Relaxed structures from a DFT study of an adlayer of cod on Ir(111)

They can include metastable forms and reference structures, such as a clean host or a free molecule. Learned potentials proposed many of the starting structures, and made any amorphous part.

A slab (C24H36Ir150), relaxed in rev-vdW-DF2 with the first 100 atoms held:
210
Lattice="13.643 0 0 -6.8215 11.8152 0 0 0 32.5" pbc="T T F"
Ir 1.364 0.788 6
Ir 4.093 0.788 6
Ir 6.821 0.788 6
Ir 9.55 0.788 6
Ir 12.279 0.788 6
Ir 0 3.151 6
Ir 2.729 3.151 6
Ir 5.457 3.151 6
Ir 8.186 3.151 6
Ir 10.914 3.151 6
Ir -1.364 5.514 6
Ir 1.364 5.514 6
Ir 4.093 5.514 6
Ir 6.822 5.514 6
Ir 9.55 5.514 6
Ir -2.729 7.877 6
Ir 0 7.877 6
Ir 2.729 7.877 6
Ir 5.457 7.877 6
Ir 8.186 7.877 6
Ir -4.093 10.24 6
Ir -1.364 10.24 6
Ir 1.364 10.24 6
Ir 4.093 10.24 6
Ir 6.822 10.24 6
Ir 0 0 8.228
Ir 2.729 0 8.228
Ir 5.457 0 8.228
Ir 8.186 0 8.228
Ir 10.914 0 8.228
Ir -1.364 2.363 8.228
Ir 1.364 2.363 8.228
Ir 4.093 2.363 8.228
Ir 6.822 2.363 8.228
Ir 9.55 2.363 8.228
Ir -2.729 4.726 8.228
Ir 0 4.726 8.228
Ir 2.729 4.726 8.228
Ir 5.457 4.726 8.228
Ir 8.186 4.726 8.228
Ir -4.093 7.089 8.228
Ir -1.364 7.089 8.228
Ir 1.364 7.089 8.228
Ir 4.093 7.089 8.228
Ir 6.821 7.089 8.228
Ir -5.457 9.452 8.228
Ir -2.729 9.452 8.228
Ir 0 9.452 8.228
Ir 2.729 9.452 8.228
Ir 5.457 9.452 8.228
Ir 0 1.575 10.456
Ir 2.729 1.575 10.456
Ir 5.457 1.575 10.456
Ir 8.186 1.575 10.456
Ir 10.914 1.575 10.456
Ir -1.364 3.938 10.456
Ir 1.364 3.938 10.456
Ir 4.093 3.938 10.456
Ir 6.822 3.938 10.456
Ir 9.55 3.938 10.456
Ir -2.729 6.301 10.456
Ir 0 6.301 10.456
Ir 2.729 6.301 10.456
Ir 5.457 6.301 10.456
Ir 8.186 6.301 10.456
Ir -4.093 8.665 10.456
Ir -1.364 8.665 10.456
Ir 1.364 8.665 10.456
Ir 4.093 8.665 10.456
Ir 6.821 8.665 10.456
Ir -5.457 11.027 10.456
Ir -2.729 11.027 10.456
Ir 0 11.027 10.456
Ir 2.729 11.027 10.456
Ir 5.457 11.027 10.456
Ir 1.364 0.788 12.684
Ir 4.093 0.788 12.684
Ir 6.821 0.788 12.684
Ir 9.55 0.788 12.684
Ir 12.279 0.788 12.684
Ir 0 3.151 12.684
Ir 2.729 3.151 12.684
Ir 5.457 3.151 12.684
Ir 8.186 3.151 12.684
Ir 10.914 3.151 12.684
Ir -1.364 5.514 12.684
Ir 1.364 5.514 12.684
Ir 4.093 5.514 12.684
Ir 6.822 5.514 12.684
Ir 9.55 5.514 12.684
Ir -2.729 7.877 12.684
Ir 0 7.877 12.684
Ir 2.729 7.877 12.684
Ir 5.457 7.877 12.684
Ir 8.186 7.877 12.684
Ir -4.093 10.24 12.684
Ir -1.364 10.24 12.684
Ir 1.364 10.24 12.684
Ir 4.093 10.24 12.684
Ir 6.822 10.24 12.684
Ir 0.008 0.019 14.899
Ir 2.734 0.02 14.9
Ir 5.469 0 14.902
Ir 10.901 -0.001 14.903
Ir -1.354 2.361 14.892
Ir 1.375 2.376 14.923
Ir 4.084 2.373 14.918
Ir 6.824 2.362 14.899
Ir 9.551 2.371 14.912
Ir 0.01 4.726 14.893
Ir 2.729 4.721 14.913
Ir 5.452 4.718 14.91
Ir 8.197 4.743 14.934
Ir 10.9 4.728 14.915
Ir -1.376 7.072 14.898
Ir 1.354 7.1 14.894
Ir 4.087 7.1 14.899
Ir 6.822 7.08 14.901
Ir 9.54 7.058 14.927
Ir -2.725 9.447 14.89
Ir 8.185 9.444 14.889
Ir 0.009 9.453 14.91
Ir 2.717 9.454 14.925
Ir 5.438 9.453 14.902
Ir 1.364 11.8 14.919
Ir -1.327 3.919 17.037
Ir -0.011 6.297 17.046
Ir 2.736 6.349 17.043
Ir 5.414 6.314 17.047
Ir -1.41 8.649 17.048
Ir 6.792 8.686 17.049
Ir -5.438 10.971 17.043
Ir 5.5 11.066 17.045
Ir 5.469 1.562 17.073
Ir 8.19 1.58 17.081
Ir 10.929 1.597 17.06
Ir 6.814 3.904 17.064
Ir -4.083 8.674 17.057
Ir -2.706 11.009 17.062
Ir 2.729 1.524 17.183
Ir 0.027 1.599 17.188
Ir 4.082 3.908 17.19
Ir 9.554 3.941 17.204
Ir 1.38 3.978 17.193
Ir -2.735 6.279 17.203
Ir 1.327 8.656 17.195
Ir 4.066 8.684 17.199
Ir 0.027 11.028 17.182
Ir 2.776 11.055 17.184
Ir 8.127 6.328 17.376
C 2.068 1.098 19.188
C 2.036 4.354 19.212
H 2.029 5.465 19.231
H -0.296 8.478 19.231
C 0.667 9.034 19.21
C 3.471 10.705 19.192
H 4.435 11.264 19.202
H -4.757 11.799 19.198
C 0.613 1.509 19.256
C 3.492 3.946 19.258
C 10.044 4.32 19.262
C -2.818 5.63 19.259
H 6.23 6.158 19.314
H 7.379 8.074 19.317
C 3.845 9.241 19.262
C 0.296 10.498 19.254
H 10.77 3.504 19.422
H -1.752 5.376 19.408
C 7.322 5.977 19.388
C 8.053 7.198 19.395
H 0.001 0.637 19.547
H 6.97 3.904 19.466
H -3.964 8.521 19.513
H -0.768 10.598 19.535
H 4.104 4.818 19.556
H 4.907 9.15 19.552
H 7.691 0.678 19.735
H 4.923 2.436 19.738
H -0.804 3.018 19.76
H 3.291 7.262 19.814
C 0.175 2.675 20.135
C 3.941 2.768 20.119
C 7.543 4.653 20.064
C -4.328 7.638 20.087
C 1.083 11.479 20.117
C 3.061 8.286 20.154
C 3.04 1.528 20.292
C 1.087 3.901 20.326
C 8.946 4.102 20.297
C -3.149 6.691 20.3
C 1.533 8.429 20.319
C 2.607 11.327 20.294
H 8.835 3.012 20.433
H -2.254 7.326 20.424
H 9.825 0.525 20.482
H 3.716 0.675 20.474
H 1.141 7.416 20.518
H 0.422 4.753 20.553
H 7.009 4.692 21.037
H -0.034 2.266 21.145
H 4.145 3.162 21.136
H -4.632 8.055 21.07
H 0.636 11.454 21.132
H 2.442 1.639 21.216
H 1.703 3.758 21.233
H 3.501 8.355 21.17
H 1.325 9.01 21.237
H 2.809 10.753 21.218
H 9.324 4.482 21.266
H -3.276 6.172 21.27

A slab (C24H36Ir150), relaxed in rev-vdW-DF2 with the first 100 atoms held:
210
Lattice="13.643 0 0 -6.8215 11.8152 0 0 0 32.5" pbc="T T F"
Ir 1.364 0.788 6
Ir 4.093 0.788 6
Ir 6.821 0.788 6
Ir 9.55 0.788 6
Ir 12.279 0.788 6
Ir 0 3.151 6
Ir 2.729 3.151 6
Ir 5.457 3.151 6
Ir 8.186 3.151 6
Ir 10.914 3.151 6
Ir -1.364 5.514 6
Ir 1.364 5.514 6
Ir 4.093 5.514 6
Ir 6.822 5.514 6
Ir 9.55 5.514 6
Ir -2.729 7.877 6
Ir 0 7.877 6
Ir 2.729 7.877 6
Ir 5.457 7.877 6
Ir 8.186 7.877 6
Ir -4.093 10.24 6
Ir -1.364 10.24 6
Ir 1.364 10.24 6
Ir 4.093 10.24 6
Ir 6.822 10.24 6
Ir 0 0 8.228
Ir 2.729 0 8.228
Ir 5.457 0 8.228
Ir 8.186 0 8.228
Ir 10.914 0 8.228
Ir -1.364 2.363 8.228
Ir 1.364 2.363 8.228
Ir 4.093 2.363 8.228
Ir 6.822 2.363 8.228
Ir 9.55 2.363 8.228
Ir -2.729 4.726 8.228
Ir 0 4.726 8.228
Ir 2.729 4.726 8.228
Ir 5.457 4.726 8.228
Ir 8.186 4.726 8.228
Ir -4.093 7.089 8.228
Ir -1.364 7.089 8.228
Ir 1.364 7.089 8.228
Ir 4.093 7.089 8.228
Ir 6.821 7.089 8.228
Ir -5.457 9.452 8.228
Ir -2.729 9.452 8.228
Ir 0 9.452 8.228
Ir 2.729 9.452 8.228
Ir 5.457 9.452 8.228
Ir 0 1.575 10.456
Ir 2.729 1.575 10.456
Ir 5.457 1.575 10.456
Ir 8.186 1.575 10.456
Ir 10.914 1.575 10.456
Ir -1.364 3.938 10.456
Ir 1.364 3.938 10.456
Ir 4.093 3.938 10.456
Ir 6.822 3.938 10.456
Ir 9.55 3.938 10.456
Ir -2.729 6.301 10.456
Ir 0 6.301 10.456
Ir 2.729 6.301 10.456
Ir 5.457 6.301 10.456
Ir 8.186 6.301 10.456
Ir -4.093 8.665 10.456
Ir -1.364 8.665 10.456
Ir 1.364 8.665 10.456
Ir 4.093 8.665 10.456
Ir 6.821 8.665 10.456
Ir -5.457 11.027 10.456
Ir -2.729 11.027 10.456
Ir 0 11.027 10.456
Ir 2.729 11.027 10.456
Ir 5.457 11.027 10.456
Ir 1.364 0.788 12.684
Ir 4.093 0.788 12.684
Ir 6.821 0.788 12.684
Ir 9.55 0.788 12.684
Ir 12.279 0.788 12.684
Ir 0 3.151 12.684
Ir 2.729 3.151 12.684
Ir 5.457 3.151 12.684
Ir 8.186 3.151 12.684
Ir 10.914 3.151 12.684
Ir -1.364 5.514 12.684
Ir 1.364 5.514 12.684
Ir 4.093 5.514 12.684
Ir 6.822 5.514 12.684
Ir 9.55 5.514 12.684
Ir -2.729 7.877 12.684
Ir 0 7.877 12.684
Ir 2.729 7.877 12.684
Ir 5.457 7.877 12.684
Ir 8.186 7.877 12.684
Ir -4.093 10.24 12.684
Ir -1.364 10.24 12.684
Ir 1.364 10.24 12.684
Ir 4.093 10.24 12.684
Ir 6.822 10.24 12.684
Ir 0.009 0.015 14.896
Ir -1.345 2.388 14.927
Ir 1.352 2.373 14.908
Ir 4.091 2.359 14.882
Ir 6.82 2.35 14.883
Ir 9.564 2.366 14.882
Ir -2.713 4.727 14.901
Ir -0.007 4.706 14.937
Ir 2.719 4.728 14.908
Ir 5.447 4.74 14.902
Ir 8.176 4.735 14.883
Ir -4.095 7.091 14.881
Ir -1.356 7.096 14.906
Ir 1.365 7.09 14.897
Ir 4.114 7.092 14.938
Ir 6.79 7.095 14.928
Ir 2.731 9.443 14.907
Ir 5.456 9.436 14.909
Ir -2.713 9.457 14.909
Ir -0.013 9.467 14.936
Ir 8.169 9.453 14.896
Ir -4.086 11.803 14.896
Ir -1.35 11.783 14.93
Ir 1.356 11.802 14.902
Ir 4.097 11.814 14.88
Ir 2.762 1.556 17.033
Ir 4.078 3.901 17.048
Ir 6.83 3.905 17.049
Ir 9.511 3.949 17.049
Ir -2.753 6.333 17.046
Ir 8.2 6.303 17.049
Ir -4.128 8.641 17.034
Ir -5.457 11.028 17.047
Ir 2.763 11.031 17.046
Ir 5.456 11.068 17.035
Ir 5.449 1.588 17.051
Ir 8.212 1.604 17.052
Ir 10.908 1.558 17.052
Ir 0.018 6.319 17.067
Ir 2.706 6.31 17.07
Ir 1.368 8.645 17.066
Ir 0.01 1.581 17.179
Ir 1.36 3.92 17.226
Ir -1.38 8.672 17.236
Ir 4.108 8.676 17.222
Ir 6.814 8.676 17.189
Ir -2.734 11.015 17.176
Ir -1.414 3.97 17.391
Ir 5.45 6.245 17.398
Ir 0.049 11.055 17.4
C 0.504 1.882 19.239
C 6.293 8.956 19.244
C -2.72 10.443 19.239
H 7.635 0.967 19.342
C 1.278 3.195 19.271
H 10.349 3.763 19.33
H 6.568 4.727 19.342
C 4.769 8.967 19.27
C -1.978 9.112 19.273
C 6.927 0.118 19.409
H 1.233 1.065 19.389
H 2.344 2.937 19.412
C 11.439 3.579 19.402
C -1.469 4.797 19.425
H 4.328 4.768 19.37
H -2.134 5.679 19.361
C 4.757 5.786 19.43
C 6.179 5.762 19.41
H -2.739 8.323 19.414
H 4.457 10.018 19.41
H 6.631 9.998 19.396
H -3.793 10.223 19.388
C 0.786 10.684 19.435
H 1.883 10.815 19.374
H 5.344 1.496 19.456
H 11.038 1.52 19.468
H 8.162 6.445 19.483
H 0.207 6.061 19.559
H 2.824 6.604 19.555
H 1.039 8.602 19.575
C 5.662 0.61 20.057
C 11.65 2.242 20.06
C -0.202 5.197 20.13
C 7.229 6.615 20.07
C 3.773 6.684 20.13
C 0.494 9.389 20.142
H 3.567 0.381 20.319
H 12.895 0.541 20.317
C -0.605 1.634 20.255
C 7.061 8.122 20.262
H 8.079 8.545 20.326
C -2.379 11.527 20.254
C 0.929 4.202 20.358
C 4.068 8.161 20.356
C -0.935 8.906 20.363
H 1.83 4.795 20.574
H -0.872 7.828 20.574
H 3.103 8.646 20.568
H 5.951 1.038 21.04
H 11.141 2.288 21.045
H -0.502 5.617 21.112
H 3.556 6.216 21.112
H 7.438 6.154 21.057
H 1.001 9.441 21.127
H -0.218 1.933 21.248
H -2.31 11.042 21.247
H 0.726 3.636 21.287
H 4.658 8.27 21.286
H 6.606 8.309 21.254
H -1.327 9.361 21.292

A slab (C24H36Ir150), relaxed in rev-vdW-DF2 with the first 100 atoms held:
210
Lattice="13.643 0 0 -6.8215 11.8152 0 0 0 32.5" pbc="T T F"
Ir 1.364 0.788 6
Ir 4.093 0.788 6
Ir 6.821 0.788 6
Ir 9.55 0.788 6
Ir 12.279 0.788 6
Ir 0 3.151 6
Ir 2.729 3.151 6
Ir 5.457 3.151 6
Ir 8.186 3.151 6
Ir 10.914 3.151 6
Ir -1.364 5.514 6
Ir 1.364 5.514 6
Ir 4.093 5.514 6
Ir 6.822 5.514 6
Ir 9.55 5.514 6
Ir -2.729 7.877 6
Ir 0 7.877 6
Ir 2.729 7.877 6
Ir 5.457 7.877 6
Ir 8.186 7.877 6
Ir -4.093 10.24 6
Ir -1.364 10.24 6
Ir 1.364 10.24 6
Ir 4.093 10.24 6
Ir 6.822 10.24 6
Ir 0 0 8.228
Ir 2.729 0 8.228
Ir 5.457 0 8.228
Ir 8.186 0 8.228
Ir 10.914 0 8.228
Ir -1.364 2.363 8.228
Ir 1.364 2.363 8.228
Ir 4.093 2.363 8.228
Ir 6.822 2.363 8.228
Ir 9.55 2.363 8.228
Ir -2.729 4.726 8.228
Ir 0 4.726 8.228
Ir 2.729 4.726 8.228
Ir 5.457 4.726 8.228
Ir 8.186 4.726 8.228
Ir -4.093 7.089 8.228
Ir -1.364 7.089 8.228
Ir 1.364 7.089 8.228
Ir 4.093 7.089 8.228
Ir 6.821 7.089 8.228
Ir -5.457 9.452 8.228
Ir -2.729 9.452 8.228
Ir 0 9.452 8.228
Ir 2.729 9.452 8.228
Ir 5.457 9.452 8.228
Ir 0 1.575 10.456
Ir 2.729 1.575 10.456
Ir 5.457 1.575 10.456
Ir 8.186 1.575 10.456
Ir 10.914 1.575 10.456
Ir -1.364 3.938 10.456
Ir 1.364 3.938 10.456
Ir 4.093 3.938 10.456
Ir 6.822 3.938 10.456
Ir 9.55 3.938 10.456
Ir -2.729 6.301 10.456
Ir 0 6.301 10.456
Ir 2.729 6.301 10.456
Ir 5.457 6.301 10.456
Ir 8.186 6.301 10.456
Ir -4.093 8.665 10.456
Ir -1.364 8.665 10.456
Ir 1.364 8.665 10.456
Ir 4.093 8.665 10.456
Ir 6.821 8.665 10.456
Ir -5.457 11.027 10.456
Ir -2.729 11.027 10.456
Ir 0 11.027 10.456
Ir 2.729 11.027 10.456
Ir 5.457 11.027 10.456
Ir 1.364 0.788 12.684
Ir 4.093 0.788 12.684
Ir 6.821 0.788 12.684
Ir 9.55 0.788 12.684
Ir 12.279 0.788 12.684
Ir 0 3.151 12.684
Ir 2.729 3.151 12.684
Ir 5.457 3.151 12.684
Ir 8.186 3.151 12.684
Ir 10.914 3.151 12.684
Ir -1.364 5.514 12.684
Ir 1.364 5.514 12.684
Ir 4.093 5.514 12.684
Ir 6.822 5.514 12.684
Ir 9.55 5.514 12.684
Ir -2.729 7.877 12.684
Ir 0 7.877 12.684
Ir 2.729 7.877 12.684
Ir 5.457 7.877 12.684
Ir 8.186 7.877 12.684
Ir -4.093 10.24 12.684
Ir -1.364 10.24 12.684
Ir 1.364 10.24 12.684
Ir 4.093 10.24 12.684
Ir 6.822 10.24 12.684
Ir 0.008 0.021 14.899
Ir 2.733 0.02 14.9
Ir 10.903 0.006 14.905
Ir -1.354 2.364 14.892
Ir 1.374 2.375 14.926
Ir 4.082 2.372 14.918
Ir 6.822 2.359 14.897
Ir 9.549 2.369 14.914
Ir 0.011 4.728 14.894
Ir 2.727 4.716 14.908
Ir 5.455 4.714 14.904
Ir 8.2 4.741 14.936
Ir 10.9 4.727 14.915
Ir -1.374 7.074 14.897
Ir 1.352 7.105 14.898
Ir 4.086 7.089 14.89
Ir 6.828 7.076 14.899
Ir 9.541 7.057 14.924
Ir -2.728 9.45 14.881
Ir 8.189 9.442 14.883
Ir 0.013 9.459 14.91
Ir 2.709 9.477 14.93
Ir 5.448 9.46 14.887
Ir -1.355 11.814 14.904
Ir 1.376 11.794 14.936
Ir 10.947 1.605 17.049
Ir -1.327 3.921 17.039
Ir -0.009 6.305 17.048
Ir 2.739 6.347 17.044
Ir 5.413 6.306 17.046
Ir -1.402 8.64 17.037
Ir -4.077 8.674 17.05
Ir 6.789 8.688 17.047
Ir -5.45 10.971 17.041
Ir 5.464 1.561 17.072
Ir 8.164 1.585 17.07
Ir 6.814 3.904 17.062
Ir 4.099 8.657 17.055
Ir -2.713 11.009 17.058
Ir 5.489 11.038 17.053
Ir 2.726 1.522 17.185
Ir 0.025 1.595 17.191
Ir 4.082 3.907 17.188
Ir 9.552 3.946 17.222
Ir 1.381 3.979 17.192
Ir -2.734 6.282 17.19
Ir 1.35 8.668 17.201
Ir -0.006 11.006 17.207
Ir 8.128 6.328 17.375
Ir 2.776 11.061 17.395
C 2.068 1.105 19.192
C 2.045 4.364 19.208
H 2.047 5.476 19.228
C -2.799 5.675 19.248
H -4.757 11.806 19.204
C 0.614 1.518 19.258
C 3.499 3.95 19.256
C 10.055 4.371 19.281
H 6.228 6.176 19.312
H 7.373 8.094 19.297
C 0.828 9.015 19.255
C 0.051 10.326 19.256
H 4.643 10.855 19.349
C 9.644 0.087 19.421
H 10.316 0.965 19.36
H -1.734 5.421 19.402
C 7.319 5.999 19.388
C 8.051 7.219 19.381
H 0.096 8.201 19.405
H -1.015 10.072 19.394
C 3.552 10.681 19.414
H 8.001 1.387 19.526
H 10.779 3.556 19.45
H 7.022 3.913 19.485
H -3.998 8.575 19.499
H 3.909 8.611 19.495
H 0.002 0.648 19.555
H 4.112 4.821 19.554
H 4.924 2.434 19.731
H -0.8 3.033 19.753
C 8.372 0.511 20.105
C 0.179 2.69 20.132
C 3.946 2.771 20.118
C 7.556 4.689 20.083
C -4.332 7.677 20.068
C 3.322 9.354 20.083
C 3.039 1.538 20.297
C 1.091 3.917 20.32
C 8.975 4.205 20.347
C -3.118 6.766 20.262
H -2.235 7.428 20.319
C 1.919 8.791 20.296
C 0.376 11.375 20.309
H 6.301 0.191 20.435
H 2.035 7.7 20.421
H 3.709 0.682 20.488
H 0.426 4.771 20.54
H 8.903 3.135 20.589
H 7.006 4.726 21.047
H 8.664 0.924 21.092
H -0.032 2.285 21.143
H 4.157 3.166 21.134
H -4.637 8.077 21.057
H 3.838 9.398 21.065
H 2.439 1.658 21.218
H 1.703 3.777 21.231
H 9.345 4.685 21.273
H -3.184 6.284 21.257
H 1.53 9.156 21.266
H 0.502 10.848 21.275

A slab (C24H36Ir150), relaxed in rev-vdW-DF2 with the first 100 atoms held:
210
Lattice="13.643 0 0 -6.8215 11.8152 0 0 0 32.5" pbc="T T F"
Ir 1.364 0.788 6
Ir 4.093 0.788 6
Ir 6.821 0.788 6
Ir 9.55 0.788 6
Ir 12.279 0.788 6
Ir 0 3.151 6
Ir 2.729 3.151 6
Ir 5.457 3.151 6
Ir 8.186 3.151 6
Ir 10.914 3.151 6
Ir -1.364 5.514 6
Ir 1.364 5.514 6
Ir 4.093 5.514 6
Ir 6.822 5.514 6
Ir 9.55 5.514 6
Ir -2.729 7.877 6
Ir 0 7.877 6
Ir 2.729 7.877 6
Ir 5.457 7.877 6
Ir 8.186 7.877 6
Ir -4.093 10.24 6
Ir -1.364 10.24 6
Ir 1.364 10.24 6
Ir 4.093 10.24 6
Ir 6.822 10.24 6
Ir 0 0 8.228
Ir 2.729 0 8.228
Ir 5.457 0 8.228
Ir 8.186 0 8.228
Ir 10.914 0 8.228
Ir -1.364 2.363 8.228
Ir 1.364 2.363 8.228
Ir 4.093 2.363 8.228
Ir 6.822 2.363 8.228
Ir 9.55 2.363 8.228
Ir -2.729 4.726 8.228
Ir 0 4.726 8.228
Ir 2.729 4.726 8.228
Ir 5.457 4.726 8.228
Ir 8.186 4.726 8.228
Ir -4.093 7.089 8.228
Ir -1.364 7.089 8.228
Ir 1.364 7.089 8.228
Ir 4.093 7.089 8.228
Ir 6.821 7.089 8.228
Ir -5.457 9.452 8.228
Ir -2.729 9.452 8.228
Ir 0 9.452 8.228
Ir 2.729 9.452 8.228
Ir 5.457 9.452 8.228
Ir 0 1.575 10.456
Ir 2.729 1.575 10.456
Ir 5.457 1.575 10.456
Ir 8.186 1.575 10.456
Ir 10.914 1.575 10.456
Ir -1.364 3.938 10.456
Ir 1.364 3.938 10.456
Ir 4.093 3.938 10.456
Ir 6.822 3.938 10.456
Ir 9.55 3.938 10.456
Ir -2.729 6.301 10.456
Ir 0 6.301 10.456
Ir 2.729 6.301 10.456
Ir 5.457 6.301 10.456
Ir 8.186 6.301 10.456
Ir -4.093 8.665 10.456
Ir -1.364 8.665 10.456
Ir 1.364 8.665 10.456
Ir 4.093 8.665 10.456
Ir 6.821 8.665 10.456
Ir -5.457 11.027 10.456
Ir -2.729 11.027 10.456
Ir 0 11.027 10.456
Ir 2.729 11.027 10.456
Ir 5.457 11.027 10.456
Ir 1.364 0.788 12.684
Ir 4.093 0.788 12.684
Ir 6.821 0.788 12.684
Ir 9.55 0.788 12.684
Ir 12.279 0.788 12.684
Ir 0 3.151 12.684
Ir 2.729 3.151 12.684
Ir 5.457 3.151 12.684
Ir 8.186 3.151 12.684
Ir 10.914 3.151 12.684
Ir -1.364 5.514 12.684
Ir 1.364 5.514 12.684
Ir 4.093 5.514 12.684
Ir 6.822 5.514 12.684
Ir 9.55 5.514 12.684
Ir -2.729 7.877 12.684
Ir 0 7.877 12.684
Ir 2.729 7.877 12.684
Ir 5.457 7.877 12.684
Ir 8.186 7.877 12.684
Ir -4.093 10.24 12.684
Ir -1.364 10.24 12.684
Ir 1.364 10.24 12.684
Ir 4.093 10.24 12.684
Ir 6.822 10.24 12.684
Ir 5.446 0.002 14.894
Ir 8.199 0.001 14.915
Ir 10.901 0.014 14.936
Ir 9.562 2.329 14.927
Ir 1.374 2.361 14.89
Ir 4.105 2.379 14.898
Ir 6.83 2.351 14.896
Ir 12.271 2.351 14.899
Ir 0.011 4.733 14.887
Ir 5.444 4.734 14.91
Ir 8.186 4.723 14.882
Ir 10.914 4.717 14.884
Ir 2.748 4.75 14.929
Ir -4.099 7.109 14.901
Ir -1.372 7.111 14.9
Ir 1.374 7.094 14.904
Ir 4.083 7.069 14.935
Ir 6.812 7.086 14.904
Ir 5.458 9.45 14.897
Ir -5.446 9.461 14.917
Ir -2.735 9.464 14.926
Ir -0.01 9.451 14.893
Ir 2.732 9.458 14.913
Ir -4.09 11.806 14.908
Ir 6.823 11.805 14.903
Ir 0.04 1.578 17.046
Ir 2.721 1.618 17.047
Ir 5.466 1.58 17.049
Ir 6.859 3.916 17.035
Ir 9.536 3.946 17.049
Ir -2.74 6.244 17.042
Ir 1.334 8.691 17.047
Ir -0.039 11.008 17.04
Ir 1.356 3.928 17.058
Ir -1.331 3.961 17.051
Ir -0.035 6.313 17.051
Ir 8.169 6.28 17.06
Ir 4.114 8.678 17.067
Ir 6.816 8.651 17.076
Ir 5.463 10.998 17.062
Ir 8.187 1.556 17.189
Ir 4.105 3.946 17.191
Ir 5.459 6.281 17.21
Ir -4.092 8.613 17.183
Ir -1.39 8.685 17.191
Ir -5.449 10.998 17.176
Ir 2.724 11.03 17.231
Ir -2.743 11.066 17.199
Ir 10.969 1.604 17.385
Ir 2.678 6.332 17.388
H 3.387 0.75 19.226
C 8.249 0.949 19.248
H -3.417 7.078 19.197
C -3.429 8.193 19.188
C -4.874 11.029 19.25
C -3.423 11.452 19.207
H -0.779 1.444 19.324
H -1.921 3.363 19.313
C 4.621 4.285 19.25
C 5.401 5.595 19.257
H 0.81 6.131 19.342
C -1.979 8.616 19.257
C 2.214 11.459 19.286
H 7.184 0.697 19.399
C 11.773 1.268 19.4
C 11.043 2.49 19.393
H 5.351 3.469 19.398
H 6.467 5.339 19.395
C 1.902 5.955 19.409
C 2.634 7.174 19.417
H 1.964 8.053 19.351
H 1.327 0.08 19.546
H 9.453 3.849 19.508
H 1.538 3.886 19.492
H 4.279 8.472 19.526
H 1.487 10.646 19.456
H 5.244 10.997 19.491
H -1.36 7.75 19.553
H 7.352 9.503 19.715
H -0.573 10.133 19.765
C 9.782 2.949 20.076
C 2.127 4.627 20.08
C 3.905 7.597 20.104
C -5.317 9.846 20.109
C -1.553 9.787 20.137
C 4.712 11.772 20.091
C 8.564 2.041 20.262
H 7.683 2.704 20.312
C 3.529 4.06 20.29
C 5.076 6.642 20.312
C -4.404 8.618 20.291
C -2.469 11.013 20.321
H 3.41 2.969 20.411
H 5.974 7.271 20.443
C 3.291 11.293 20.355
H 5.015 0.054 20.538
H 8.573 7.758 20.481
H 3.36 10.223 20.601
H 10.084 3.345 21.067
H 1.613 4.674 21.061
H 3.61 8.01 21.091
H -1.348 9.382 21.149
H -5.538 10.238 21.123
H 5.262 11.806 21.055
H -3.807 8.742 21.214
H -3.081 10.874 21.232
H 8.623 1.56 21.258
H 3.919 4.419 21.262
H 4.944 6.113 21.276
H 2.921 11.778 21.278
